Relaxed structures from a DFT study of these cases:
- the reaction O-H* + MoOCl4 → O-MoOCl3* + HCl at a full inhibitor layer of (dimethylamino)trimethylsilane (bound by SiMe3(NMe2) + H* → SiC3H9* + C2H7N; 2.8 per nm²), less one molecule per cell, on amorphous SiO2 with 4.1 OH per nm²
- MoOCl4 adsorbed on a full inhibitor layer of (dimethylamino)trimethylsilane (bound by SiMe3(NMe2) + H* → SiC3H9* + C2H7N; 2.8 per nm²), less one molecule per cell, on amorphous SiO2 with 4.1 OH per nm²
- the reaction O-[C3H9Si]* + MoOCl4 → O-MoOCl3* + [C3H9Si]Cl at a full inhibitor layer of (dimethylamino)trimethylsilane (bound by SiMe3(NMe2) + H* → SiC3H9* + C2H7N; 2.8 per nm²), less one molecule per cell, on amorphous SiO2 with 4.1 OH per nm²
- the reaction O-H* + MoOCl4 → O-MoOCl3* + HCl at a full inhibitor layer of (dimethylamino)trimethylsilane (bound by SiMe3(NMe2) + H* → SiC3H9* + C2H7N; 2.8 per nm²) on amorphous SiO2 with 4.1 OH per nm²
- the reaction O-[C3H9Si]* + MoOCl4 → O-MoCl4(O[C3H9Si])* at a full inhibitor layer of (dimethylamino)trimethylsilane (bound by SiMe3(NMe2) + H* → SiC3H9* + C2H7N; 2.8 per nm²) on amorphous SiO2 with 4.1 OH per nm²
- MoOCl4 adsorbed on a full inhibitor layer of (dimethylamino)trimethylsilane (bound by SiMe3(NMe2) + H* → SiC3H9* + C2H7N; 2.8 per nm²) on amorphous SiO2 with 4.1 OH per nm²

They can include metastable forms and reference structures, such as a clean host or a free molecule. Learned potentials proposed many of the starting structures, and made any amorphous part.

A slab (C9H36O60Si32), relaxed in r2SCAN+rVV10 with the first 34 atoms held:
137
Lattice="12.0481 0 0 -0.1842 12.0409 0 0 0 27.5" pbc="T T F"
H 6.495 8.504 6
H 1.397 2.37 6.221
H 5.891 4.253 6.189
H 11.44 11.547 6.235
O 0.269 11.591 6.618
O 0.771 2.226 6.933
O 8.161 3.645 7.092
H 10.633 4.226 7.212
Si 6.606 3.958 7.436
Si 6.571 8.685 7.449
Si 0.771 0.764 7.654
O 7.192 10.182 7.743
H 2.94 4.14 7.884
Si 9.444 3.98 8.027
O 5.941 2.668 8.148
O 7.549 7.546 8.092
O 5.076 8.57 8.086
O 2.237 0.405 8.21
O 6.488 5.182 8.481
O 9.145 0.083 8.704
O 11.695 0.874 8.784
O 9.067 5.368 8.81
O 3.884 10.753 8.875
O 9.703 2.679 8.951
Si 7.654 6.183 8.968
Si 7.948 10.878 9
Si 3.326 0.06 9.347
Si 10.2 1.178 9.301
Si 4.285 9.267 9.312
O 8.806 9.659 9.647
O 2.968 8.441 9.835
O 6.863 11.426 10.101
O 5.329 9.28 10.562
O 2.308 11.819 10.685
Si 3.012 4.303 9.329
O 3.03 5.898 9.463
O 4.471 1.162 9.661
Si 5.357 2.516 9.658
O 4.376 3.742 9.989
O 1.798 3.613 10.153
O 7.289 6.451 10.516
Si 2.857 7.023 10.578
O 6.542 2.634 10.765
O 10.34 1.096 10.906
Si 9.22 9.474 11.206
O 1.414 6.784 11.28
O 10.706 10 11.476
O 11.741 3.275 11.564
O 4.139 7.042 11.588
O 9.047 3.183 11.739
Si 1.309 3.328 11.675
O 9.011 7.958 11.7
Si 7.122 11.47 11.718
Si 10.455 2.369 11.916
Si 7.671 7.079 11.942
Si 4.972 8.41 11.922
Si 7.608 2.459 11.965
Si 1.997 0.298 12.131
O 7.904 0.875 12.075
O 8.215 10.366 12.086
O 1.974 1.933 12.21
O 0.311 11.836 12.364
O 6.413 7.967 12.529
O 1.718 4.586 12.647
Si 1.189 6.134 12.757
Si 11.39 10.63 12.801
O 5.927 11.202 12.782
O 3.992 9.261 12.881
O 7.984 5.955 13.049
O 2.748 11.631 13.254
O 10.689 1.863 13.421
O 7.099 2.871 13.448
O 11.735 6.132 13.366
O 0.211 9.393 13.382
O 1.952 7.223 13.709
O 10.285 11.288 13.806
Si 3.357 10.297 13.957
Si 1.143 8.498 14.362
Si 5.942 11.315 14.427
Si 10.227 0.725 14.476
H 4.297 3.492 14.57
Si 8.349 6.177 14.623
H 5.238 4.983 14.698
O 9.707 7.06 14.712
O 6.116 0.842 14.799
Si 7.288 1.943 14.783
H 6.643 7.586 14.823
O 8.697 1.144 14.856
Si 11.239 6.576 14.879
O 2.273 9.523 14.887
H 0.631 3.236 15.018
O 4.526 10.747 14.956
O 7.127 10.514 15.152
H 1.895 2.027 15.302
C 4.636 4.267 15.263
O 8.72 4.814 15.401
O 7.111 6.931 15.351
O 0.125 7.807 15.414
H 3.749 4.793 15.624
H 8.041 4.18 15.713
O 11.112 0.751 15.803
C 1.161 2.674 15.79
O 11.389 5.373 15.941
H 10.584 4.842 16.02
O 7.038 2.911 16.06
H 1.702 3.404 16.396
H 9.289 8.624 16.365
H 9.963 10.252 16.415
Si 5.591 3.543 16.686
H 4.403 1.367 16.832
Si -0.016 1.674 16.826
Si 7.521 10.305 16.776
C 9.223 9.587 16.867
H 6.211 8.217 17.144
H 10.052 3.12 17.2
H 1.398 11.898 17.331
H 8.487 0.568 17.351
H 6.677 5.635 17.449
H 5.231 9.66 17.444
C 4.616 2.193 17.513
H 6.737 0.427 17.557
C 6.225 9.223 17.562
C 7.502 11.942 17.672
H 3.658 2.602 17.846
C 10.857 2.724 17.825
C 0.905 0.484 17.918
C 6.126 4.82 17.92
H 9.504 9.445 17.914
H 11.36 3.571 18.296
H 5.126 1.797 18.393
H 5.254 5.257 18.413
H 0.029 11.866 18.448
H 10.384 2.13 18.61
H 6.422 9.134 18.634
H 1.504 1.01 18.665
H 6.757 4.374 18.692
H 7.638 11.748 18.74

A slab (C9H36O60Si32), relaxed in r2SCAN+rVV10 with the first 34 atoms held:
137
Lattice="12.0481 0 0 -0.1842 12.0409 0 0 0 27.5" pbc="T T F"
H 6.495 8.504 6
H 1.397 2.37 6.221
H 5.891 4.253 6.189
H 11.44 11.547 6.235
O 0.269 11.591 6.618
O 0.771 2.226 6.933
O 8.161 3.645 7.092
H 10.633 4.226 7.212
Si 6.606 3.958 7.436
Si 6.571 8.685 7.449
Si 0.771 0.764 7.654
O 7.192 10.182 7.743
H 2.94 4.14 7.884
Si 9.444 3.98 8.027
O 5.941 2.668 8.148
O 7.549 7.546 8.092
O 5.076 8.57 8.086
O 2.237 0.405 8.21
O 6.488 5.182 8.481
O 9.145 0.083 8.704
O 11.695 0.874 8.784
O 9.067 5.368 8.81
O 3.884 10.753 8.875
O 9.703 2.679 8.951
Si 7.654 6.183 8.968
Si 7.948 10.878 9
Si 3.326 0.06 9.347
Si 10.2 1.178 9.301
Si 4.285 9.267 9.312
O 8.806 9.659 9.647
O 2.968 8.441 9.835
O 6.863 11.426 10.101
O 5.329 9.28 10.562
O 2.308 11.819 10.685
Si 3.013 4.302 9.327
O 3.041 5.898 9.452
O 4.471 1.161 9.661
Si 5.356 2.515 9.656
O 4.373 3.74 9.991
O 1.796 3.616 10.149
O 7.29 6.453 10.515
Si 2.86 7.019 10.569
O 6.543 2.638 10.758
O 10.337 1.099 10.907
Si 9.212 9.479 11.212
O 1.414 6.774 11.259
O 10.692 10.014 11.502
O 11.738 3.275 11.556
O 4.139 7.038 11.584
O 9.041 3.186 11.745
Si 1.306 3.326 11.669
O 9.007 7.962 11.704
Si 7.114 11.476 11.719
Si 10.451 2.374 11.916
Si 7.671 7.079 11.943
Si 4.971 8.406 11.919
Si 7.6 2.463 11.965
Si 1.994 0.294 12.13
O 7.899 0.88 12.072
O 8.203 10.368 12.091
O 1.971 1.929 12.201
O 0.31 11.832 12.373
O 6.41 7.963 12.531
O 1.717 4.582 12.643
Si 1.184 6.129 12.736
Si 11.379 10.64 12.828
O 5.916 11.216 12.782
O 3.991 9.257 12.877
O 7.985 5.951 13.046
O 11.727 6.134 13.333
O 2.741 11.623 13.256
O 10.691 1.878 13.424
O 7.068 2.878 13.439
O 0.182 9.396 13.419
O 1.946 7.223 13.684
O 10.299 11.317 13.848
Si 3.353 10.287 13.956
Si 1.133 8.482 14.363
Si 5.928 11.326 14.427
Si 10.208 0.763 14.493
Si 8.351 6.16 14.621
H 4.235 3.515 14.673
O 9.713 7.036 14.717
O 6.083 0.853 14.804
O 8.663 1.153 14.827
Si 7.257 1.954 14.776
H 5.194 4.997 14.777
H 6.631 7.55 14.819
H 1.865 1.802 14.915
Si 11.243 6.539 14.859
O 2.27 9.505 14.882
O 4.52 10.74 14.956
O 7.122 10.536 15.147
H 0.814 3.202 15.201
C 4.603 4.284 15.357
O 8.723 4.791 15.388
O 7.116 6.913 15.355
O 0.134 7.76 15.415
C 1.373 2.399 15.687
H 8.044 4.163 15.713
H 3.732 4.817 15.747
O 11.02 0.863 15.858
H 10.568 4.779 15.927
O 11.388 5.294 15.876
O 7.025 2.919 16.057
H 2.158 2.867 16.284
H 9.27 8.601 16.356
H 9.966 10.22 16.359
H 1.337 11.279 16.537
Si 5.608 3.555 16.742
Si 0.267 1.364 16.762
C 9.226 9.576 16.839
Si 7.533 10.319 16.766
H 4.404 1.388 16.941
H 6.176 8.259 17.111
H 8.563 0.556 17.35
C 0.96 11.881 17.368
H 6.806 0.468 17.53
H 6.722 5.647 17.464
H 5.247 9.719 17.488
C 4.679 2.201 17.617
C 6.232 9.251 17.561
C 7.552 11.956 17.661
H 11.136 3.256 17.844
H 9.523 9.452 17.884
H 1.999 0.104 17.995
H 3.758 2.613 18.039
C 6.191 4.831 17.955
H 0.293 11.249 17.959
C 11.633 2.346 18.187
H 5.257 1.786 18.445
H 5.339 5.266 18.483
H 6.461 9.12 18.623
H 6.852 4.384 18.701
H 7.664 11.76 18.732
H 10.909 1.756 18.754
H 0.38 2.648 18.873

A slab (C9Cl4H36MoO61Si32), relaxed in r2SCAN+rVV10 with the first 34 atoms held:
143
Lattice="12.0481 0 0 -0.1842 12.0409 0 0 0 27.5" pbc="T T F"
H 6.495 8.504 6
H 1.397 2.37 6.221
H 5.891 4.253 6.189
H 11.44 11.547 6.235
O 0.269 11.591 6.618
O 0.771 2.226 6.933
O 8.161 3.645 7.092
H 10.633 4.226 7.212
Si 6.606 3.958 7.436
Si 6.571 8.685 7.449
Si 0.771 0.764 7.654
O 7.192 10.182 7.743
H 2.94 4.14 7.884
Si 9.444 3.98 8.027
O 5.941 2.668 8.148
O 7.549 7.546 8.092
O 5.076 8.57 8.086
O 2.237 0.405 8.21
O 6.488 5.182 8.481
O 9.145 0.083 8.704
O 11.695 0.874 8.784
O 9.067 5.368 8.81
O 3.884 10.753 8.875
O 9.703 2.679 8.951
Si 7.654 6.183 8.968
Si 7.948 10.878 9
Si 3.326 0.06 9.347
Si 10.2 1.178 9.301
Si 4.285 9.267 9.312
O 8.806 9.659 9.647
O 2.968 8.441 9.835
O 6.863 11.426 10.101
O 5.329 9.28 10.562
O 2.308 11.819 10.685
Si 3.014 4.301 9.33
O 3.024 5.896 9.478
O 4.473 1.161 9.662
Si 5.364 2.514 9.666
O 4.376 3.74 9.99
O 1.791 3.614 10.144
O 7.26 6.494 10.491
Si 2.85 7.028 10.585
O 6.536 2.628 10.791
O 10.329 1.096 10.906
Si 9.202 9.47 11.209
O 1.401 6.802 11.286
O 10.683 10.014 11.468
O 11.729 3.27 11.55
O 4.123 7.05 11.604
Si 1.296 3.328 11.662
O 9.007 7.952 11.714
Si 7.114 11.466 11.724
O 9.041 3.163 11.784
Si 10.454 2.357 11.931
Si 7.658 7.076 11.928
Si 4.973 8.412 11.929
Si 7.596 2.441 12.006
Si 1.979 0.321 12.109
O 7.913 0.86 12.076
O 8.202 10.356 12.098
O 1.984 1.95 12.203
O 0.27 11.906 12.28
O 6.406 7.947 12.539
O 1.691 4.588 12.636
Si 1.153 6.121 12.744
Si 11.424 10.66 12.746
O 5.929 11.203 12.802
O 7.972 5.856 12.921
O 3.991 9.272 12.884
O 0.351 9.453 13.212
O 2.674 11.616 13.246
O 11.672 6.115 13.32
O 10.754 1.834 13.424
O 7.085 2.814 13.495
O 1.894 7.184 13.738
Si 3.33 10.307 13.946
O 10.393 11.264 13.867
Si 1.133 8.528 14.285
Si 10.302 0.719 14.5
Si 8.42 5.789 14.471
Si 5.927 11.3 14.451
O 9.564 6.948 14.693
O 9.109 4.361 14.778
Si 11.14 6.663 14.765
O 6.213 0.802 14.873
O 8.774 1.093 14.867
Si 7.371 1.93 14.853
H 5.143 4.625 14.91
O 2.273 9.491 14.883
O 4.464 10.826 14.938
H 4.199 3.142 15.074
H 6.544 6.765 15.166
O -0.061 7.968 15.231
O 7 10.376 15.219
O 7.148 6.066 15.431
C 4.634 3.981 15.626
H 2.005 0.11 15.661
H 9.234 4.111 15.706
O 11.229 0.87 15.827
H 0.184 2.306 15.773
Cl 1.163 3.189 15.844
O 11.42 5.595 15.967
H 3.809 4.545 16.067
H 10.791 9.948 16.08
O 7.191 2.819 16.175
H 9.012 8.545 16.538
C 1.773 0.017 16.723
Si 5.796 3.354 16.941
Si 7.1 10.111 16.879
H 4.729 1.119 17.144
H 7.575 7.698 17.098
H 4.894 8.974 17.08
C 11.121 10.291 17.059
H 2.064 11.143 17.086
Si 11.805 12.013 17.052
H 2.238 0.864 17.228
C 8.153 8.617 17.201
Cl 1.91 6.271 17.257
H 8.76 11.941 17.252
H 11.871 9.582 17.417
H 7.308 0.445 17.573
C 5.411 9.785 17.6
H 4.761 10.66 17.576
Mo 11.913 5.285 17.722
H 10.27 10.234 17.737
C 7.804 11.64 17.679
C 4.971 1.935 17.829
Cl 10.202 3.696 17.793
H 6.861 5.443 17.755
C 6.314 4.614 18.202
H 8.523 8.651 18.23
H 4.031 2.293 18.263
H 5.576 1.538 18.646
O 11.203 6.51 18.579
H 5.533 9.482 18.644
C 11.624 0.745 18.696
H 5.436 5.018 18.713
H 7.951 11.465 18.749
H 0.001 1.742 18.802
H 10.553 0.802 18.897
H 6.952 4.15 18.959
Cl 0.943 4.093 19.37
H 0.027 0.111 19.467

A slab (C9Cl3H35MoO61Si32), relaxed in r2SCAN+rVV10 with the first 34 atoms held:
141
Lattice="12.0481 0 0 -0.1842 12.0409 0 0 0 27.5" pbc="T T F"
H 6.495 8.504 6
H 1.397 2.37 6.221
H 5.891 4.253 6.189
H 11.44 11.547 6.235
O 0.269 11.591 6.618
O 0.771 2.226 6.933
O 8.161 3.645 7.092
H 10.633 4.226 7.212
Si 6.606 3.958 7.436
Si 6.571 8.685 7.449
Si 0.771 0.764 7.654
O 7.192 10.182 7.743
H 2.94 4.14 7.884
Si 9.444 3.98 8.027
O 5.941 2.668 8.148
O 7.549 7.546 8.092
O 5.076 8.57 8.086
O 2.237 0.405 8.21
O 6.488 5.182 8.481
O 9.145 0.083 8.704
O 11.695 0.874 8.784
O 9.067 5.368 8.81
O 3.884 10.753 8.875
O 9.703 2.679 8.951
Si 7.654 6.183 8.968
Si 7.948 10.878 9
Si 3.326 0.06 9.347
Si 10.2 1.178 9.301
Si 4.285 9.267 9.312
O 8.806 9.659 9.647
O 2.968 8.441 9.835
O 6.863 11.426 10.101
O 5.329 9.28 10.562
O 2.308 11.819 10.685
Si 3.009 4.298 9.329
O 3.011 5.894 9.471
O 4.469 1.164 9.662
Si 5.359 2.517 9.658
O 4.374 3.744 9.989
O 1.795 3.6 10.148
O 7.287 6.481 10.503
Si 2.853 7.024 10.581
O 6.548 2.643 10.756
O 10.342 1.107 10.907
Si 9.2 9.491 11.218
O 1.412 6.783 11.3
O 10.672 10.045 11.513
O 11.743 3.279 11.572
O 4.134 7.04 11.59
Si 1.311 3.314 11.67
O 9.018 7.971 11.721
Si 7.107 11.489 11.719
O 9.042 3.183 11.774
Si 10.454 2.371 11.931
Si 7.682 7.08 11.936
Si 4.986 8.4 11.923
Si 7.593 2.466 11.98
Si 1.997 0.296 12.125
O 7.911 0.885 12.059
O 8.181 10.367 12.098
O 1.985 1.929 12.212
O 0.303 11.86 12.359
O 6.417 7.936 12.537
O 1.746 4.567 12.644
Si 1.206 6.1 12.764
Si 11.387 10.665 12.823
O 5.901 11.253 12.777
O 4.015 9.248 12.894
O 8.02 5.89 12.959
O 2.735 11.603 13.236
O 10.728 1.85 13.423
O 7.019 2.87 13.436
O 11.751 6.033 13.4
O 0.233 9.414 13.35
O 1.93 7.201 13.73
O 10.351 11.313 13.91
Si 3.367 10.291 13.953
Si 1.14 8.508 14.338
Si 5.925 11.364 14.424
Si 10.21 0.778 14.516
Si 8.464 5.786 14.506
O 6.105 0.877 14.831
O 8.662 1.158 14.795
Si 7.274 2 14.806
O 9.069 4.315 14.795
O 9.677 6.856 14.78
H 1.708 1.116 14.916
H 4.21 3.107 14.894
H 4.96 4.704 14.9
Si 11.244 6.549 14.861
O 2.286 9.499 14.88
O 4.512 10.782 14.954
O 7.105 10.532 15.126
H 6.596 6.812 15.158
O 0.054 7.844 15.354
C 4.495 3.947 15.534
O 7.22 6.155 15.477
H 9.127 4.053 15.724
O 10.967 0.955 15.913
C 1.725 1.324 15.987
H 3.577 4.368 15.95
O 11.523 5.428 16.046
H 1.741 2.412 16.101
O 7.079 2.897 16.127
H -0.123 10.292 16.064
H 9.66 9.348 16.174
H 2.665 0.934 16.38
H 8.581 8.038 16.66
Si 7.408 10.213 16.744
Si 0.244 0.586 16.836
Si 5.658 3.383 16.878
H 5.584 8.532 16.909
C 8.86 9.071 16.863
C 0.15 10.777 17.001
H 4.799 1.063 17.179
H 8.931 0.183 17.338
H 1.146 10.432 17.283
H 7.211 0.512 17.522
C 5.898 9.406 17.485
H 5.047 10.088 17.535
Cl 1.874 5.777 17.639
H 6.542 5.571 17.675
C 7.795 11.791 17.653
C 4.923 1.943 17.812
H 11.49 10.423 17.753
Mo 11.644 5.595 17.903
H 9.263 9.112 17.878
Cl 9.723 4.296 18.002
C 6.064 4.702 18.122
H 3.938 2.223 18.196
O 11.134 7.133 18.221
C -0.006 1.328 18.518
H 12.005 2.417 18.495
H 6.12 9.065 18.5
H 5.144 5.027 18.615
H 5.541 1.667 18.669
H 7.863 11.574 18.724
H 6.724 4.305 18.897
H 11.109 0.979 18.967
H 0.812 1.044 19.184
Cl 0.05 4.784 20.008

A slab (C9Cl4H36MoO61Si32), relaxed in r2SCAN+rVV10 with the first 34 atoms held:
143
Lattice="12.0481 0 0 -0.1842 12.0409 0 0 0 27.5" pbc="T T F"
H 6.495 8.504 6
H 1.397 2.37 6.221
H 5.891 4.253 6.189
H 11.44 11.547 6.235
O 0.269 11.591 6.618
O 0.771 2.226 6.933
O 8.161 3.645 7.092
H 10.633 4.226 7.212
Si 6.606 3.958 7.436
Si 6.571 8.685 7.449
Si 0.771 0.764 7.654
O 7.192 10.182 7.743
H 2.94 4.14 7.884
Si 9.444 3.98 8.027
O 5.941 2.668 8.148
O 7.549 7.546 8.092
O 5.076 8.57 8.086
O 2.237 0.405 8.21
O 6.488 5.182 8.481
O 9.145 0.083 8.704
O 11.695 0.874 8.784
O 9.067 5.368 8.81
O 3.884 10.753 8.875
O 9.703 2.679 8.951
Si 7.654 6.183 8.968
Si 7.948 10.878 9
Si 3.326 0.06 9.347
Si 10.2 1.178 9.301
Si 4.285 9.267 9.312
O 8.806 9.659 9.647
O 2.968 8.441 9.835
O 6.863 11.426 10.101
O 5.329 9.28 10.562
O 2.308 11.819 10.685
Si 3.024 4.296 9.323
O 3.085 5.892 9.431
O 4.476 1.155 9.661
Si 5.361 2.509 9.656
O 4.373 3.727 9.999
O 1.797 3.617 10.141
O 7.294 6.464 10.508
Si 2.882 7.011 10.543
O 6.549 2.637 10.755
O 10.33 1.089 10.906
O 1.416 6.751 11.185
Si 9.168 9.479 11.228
O 11.73 3.255 11.547
O 10.641 10.026 11.53
O 4.132 7.039 11.585
Si 1.295 3.306 11.651
O 9.002 7.961 11.735
Si 7.084 11.498 11.723
O 9.048 3.178 11.763
Si 10.449 2.35 11.928
Si 4.993 8.391 11.927
Si 7.602 2.464 11.965
Si 7.681 7.046 11.953
Si 1.966 0.282 12.12
O 7.92 0.885 12.065
O 8.132 10.35 12.103
O 1.961 1.92 12.207
O 0.269 11.844 12.326
O 6.418 7.911 12.531
O 1.685 4.572 12.625
Si 1.153 6.121 12.65
Si 11.373 10.645 12.827
O 5.853 11.345 12.77
O 4.045 9.253 12.912
O 8.048 5.841 12.95
O 11.67 6.158 13.178
O 2.67 11.566 13.24
O 10.721 1.837 13.426
O 7.039 2.882 13.433
O 0.214 9.411 13.385
O 1.903 7.187 13.634
H 3.666 5.028 13.922
O 10.338 11.295 13.908
Si 3.337 10.271 13.958
Si 1.118 8.454 14.326
H 5.312 4.589 14.373
H 4.809 6.279 14.435
Si 5.854 11.438 14.421
Si 10.226 0.749 14.52
Si 8.535 5.634 14.473
C 4.484 5.256 14.61
O 9.187 4.136 14.661
O 8.666 1.114 14.803
Si 7.309 1.986 14.769
Si 11.316 6.415 14.767
O 9.735 6.671 14.837
O 6.075 0.954 14.857
O 2.286 9.425 14.877
O 4.446 10.856 14.954
O 7.046 10.622 15.093
H 11.545 4.288 15.321
O 0.07 7.724 15.335
O 7.253 5.941 15.383
H 9.265 8.819 15.397
H 5.841 7.871 15.488
H 9.339 3.976 15.606
O 11.842 5.147 15.64
H 1.958 0.809 15.733
H 2.206 3.288 15.731
O 11.007 0.942 15.892
H 3.777 2.52 15.978
O 7.179 2.895 16.134
Si 3.841 4.962 16.316
H 7.295 5.817 16.336
H 1.373 11.219 16.277
C 3.092 3.272 16.375
C 5.89 8.406 16.435
C 8.999 9.167 16.391
H 1.771 6.251 16.503
Si 7.228 9.691 16.468
C 1.613 0.224 16.587
H 4.939 8.917 16.603
H 9.609 10.047 16.606
H 3.179 7.274 16.852
C 2.742 6.285 16.997
H 9.263 8.39 17.11
Si 12.001 0.783 17.21
H 6.014 7.671 17.233
H 2.382 0.289 17.361
H 2.782 2.967 17.373
H 0.282 3.26 17.408
Cl 8.901 4.63 17.811
Cl 5.432 4.98 17.772
Mo 7.402 2.796 17.987
H 11.251 10.534 17.999
C 6.963 10.65 18.037
O 8.541 1.598 18.116
C -0.013 2.437 18.061
H 2.575 6.134 18.065
H 7.601 11.53 18.113
Cl 5.478 1.59 18.193
H 5.923 10.952 18.165
C 11.149 11.548 18.388
H 11.047 2.673 18.463
H 10.1 11.721 18.634
H 0.683 2.42 18.904
H 7.216 9.994 18.877
H 11.717 11.595 19.322
Cl 7.191 3.434 20.189

A slab (C6Cl3H27MoO61Si31), relaxed in r2SCAN+rVV10 with the first 34 atoms held:
129
Lattice="12.0481 0 0 -0.1842 12.0409 0 0 0 27.5" pbc="T T F"
H 6.495 8.504 6
H 1.397 2.37 6.221
H 5.891 4.253 6.189
H 11.44 11.547 6.235
O 0.269 11.591 6.618
O 0.771 2.226 6.933
O 8.161 3.645 7.092
H 10.633 4.226 7.212
Si 6.606 3.958 7.436
Si 6.571 8.685 7.449
Si 0.771 0.764 7.654
O 7.192 10.182 7.743
H 2.94 4.14 7.884
Si 9.444 3.98 8.027
O 5.941 2.668 8.148
O 7.549 7.546 8.092
O 5.076 8.57 8.086
O 2.237 0.405 8.21
O 6.488 5.182 8.481
O 9.145 0.083 8.704
O 11.695 0.874 8.784
O 9.067 5.368 8.81
O 3.884 10.753 8.875
O 9.703 2.679 8.951
Si 7.654 6.183 8.968
Si 7.948 10.878 9
Si 3.326 0.06 9.347
Si 10.2 1.178 9.301
Si 4.285 9.267 9.312
O 8.806 9.659 9.647
O 2.968 8.441 9.835
O 6.863 11.426 10.101
O 5.329 9.28 10.562
O 2.308 11.819 10.685
Si 3.018 4.308 9.328
O 3.038 5.903 9.458
O 4.468 1.163 9.659
Si 5.353 2.515 9.651
O 4.38 3.745 9.989
O 1.805 3.625 10.156
O 7.319 6.446 10.527
Si 2.854 7.024 10.576
O 6.554 2.627 10.734
O 10.346 1.103 10.904
Si 9.187 9.48 11.223
O 1.405 6.784 11.266
O 11.736 3.291 11.532
O 10.661 10.034 11.508
O 4.127 7.042 11.593
O 9.049 3.197 11.725
Si 1.302 3.335 11.67
O 9.009 7.964 11.739
Si 7.105 11.494 11.712
Si 10.458 2.385 11.902
Si 7.616 2.458 11.931
Si 4.976 8.401 11.925
O 7.942 0.881 12.046
Si 7.674 7.071 11.969
Si 1.993 0.304 12.126
O 8.156 10.353 12.098
O 1.966 1.939 12.203
O 0.303 11.85 12.345
O 6.409 7.945 12.528
O 1.68 4.593 12.656
Si 1.153 6.141 12.74
O 5.865 11.324 12.742
Si 11.383 10.657 12.813
O 4.006 9.267 12.885
O 7.992 5.931 13.066
O 11.679 6.171 13.319
O 2.726 11.62 13.253
O 10.718 1.884 13.403
O 7.062 2.861 13.397
O 0.205 9.418 13.383
O 1.908 7.222 13.707
O 10.329 11.328 13.862
Si 3.354 10.293 13.957
Si 1.118 8.505 14.362
Si 5.905 11.393 14.388
Si 10.243 0.781 14.483
Si 8.533 5.729 14.571
Si 7.297 1.96 14.731
O 6.095 0.901 14.847
O 8.687 1.139 14.803
O 9.23 4.273 14.774
Si 11.282 6.52 14.887
O 9.685 6.834 14.882
O 2.27 9.51 14.885
O 4.523 10.776 14.947
O 7.154 10.599 14.994
H 2.055 1.427 15.09
Cl 4.675 4.167 15.085
H 1.286 3.001 15.334
O 0.068 7.827 15.4
H 8.873 3.801 15.541
H 11.228 4.482 15.666
O 7.312 5.816 15.67
O 11.05 0.946 15.844
C 1.632 2.098 15.843
H 9.615 9.068 15.794
O 11.697 5.3 15.865
O 7.206 2.972 16.005
H 7.031 6.683 15.992
H 6.129 8.273 16.093
H 2.454 2.397 16.501
H 10.009 10.628 16.515
C 9.363 9.754 16.603
Si 7.57 10.211 16.563
H 1.018 11.011 16.731
Si 0.293 1.272 16.833
Mo 5.951 4.001 16.991
C 6.479 8.76 17.011
H 8.071 0.458 17.47
H 5.569 9.075 17.527
H 9.605 9.258 17.547
C 0.708 11.695 17.525
H 6.193 12.003 17.615
H 6.978 8.034 17.656
C 7.227 11.655 17.688
O 5.113 2.825 17.799
H 11.381 3.353 17.803
Cl 4.865 5.876 17.772
H -0.067 11.197 18.113
C 11.708 2.382 18.183
H 1.572 11.851 18.176
Cl 7.671 4.443 18.471
H 10.865 1.923 18.704
H 7.4 11.364 18.728
H 0.442 2.577 18.922
